Relaxed crystal structures

Na2PtO3 (Fddd), relaxed in r2SCAN:
{"group": "Fddd", "origin": 2, "cell": {"a": 6.371, "b": 8.933, "c": 18.748}, "sites": [["Na", "16g", 0.125, 0.125, 0.0455], ["Na", "16g", 0.125, 0.125, 0.3693], ["Pt", "16g", 0.125, 0.125, 0.5414], ["O", "16e", 0.4154, 0.125, 0.125], ["O", "32h", 0.1018, 0.3549, 0.7145]]}

Na2CdO2 (C2/c), relaxed in r2SCAN:
{"group": "C2/c", "cell": {"a": 10.931, "b": 5.713, "c": 6.118, "beta": 128.57}, "sites": [["Cd", "4e", 0, -0.0504, 0.25], ["Na", "8f", 0.351, 0.0931, 0.4567], ["O", "8f", 0.1007, 0.2325, 0.1404]]}

Na2Cd2O3 (C2), relaxed in r2SCAN:
{"group": "C2", "cell": {"a": 10.229, "b": 5.856, "c": 3.43, "beta": 83.17}, "sites": [["Na", "2b", 0, 0.24, 0.5], ["Na", "2b", 0, 0.7073, 0.5], ["Cd", "4c", 0.2891, 0.3972, 0.1465], ["O", "2a", 0, -0.0198, 0], ["O", "4c", 0.3238, 0.025, 0.31]]}

Na2ZnO2 (P21/c), relaxed in r2SCAN:
{"group": "P2_1/n", "cell": {"a": 7.763, "b": 5.707, "c": 5.69, "beta": 88.03}, "sites": [["Zn", "4e", 0.3603, 0.0882, 0.1222], ["Na", "4e", 0.0327, 0.2423, 0.0398], ["Na", "4e", 0.6681, 0.3773, 0.082], ["O", "4e", 0.1551, -0.0924, 0.2407], ["O", "4e", 0.5996, -0.0058, 0.2135]]}

Na2CaO2 (Pnma), relaxed in r2SCAN:
{"group": "Pnma", "cell": {"a": 6.036, "b": 8.297, "c": 6.086}, "sites": [["Na", "8d", 0.1516, 0.0597, 0.3469], ["Ca", "4c", 0.09, 0.25, 0.8871], ["O", "4a", 0, 0, 0], ["O", "4c", 0.4576, 0.25, 0.9562]]}

Na2CdO2 (Cc), relaxed in r2SCAN:
{"group": "Cc", "cell": {"a": 10.647, "b": 5.841, "c": 6.148, "beta": 129.48}, "sites": [["Cd", "4a", 0.351, 0.1044, 0.457], ["Na", "4a", 0.0019, -0.053, 0.2464], ["Na", "4a", 0.6508, 0.0994, 0.052], ["O", "4a", 0.1051, 0.2478, 0.1467], ["O", "4a", 0.8921, 0.2747, 0.3475]]}
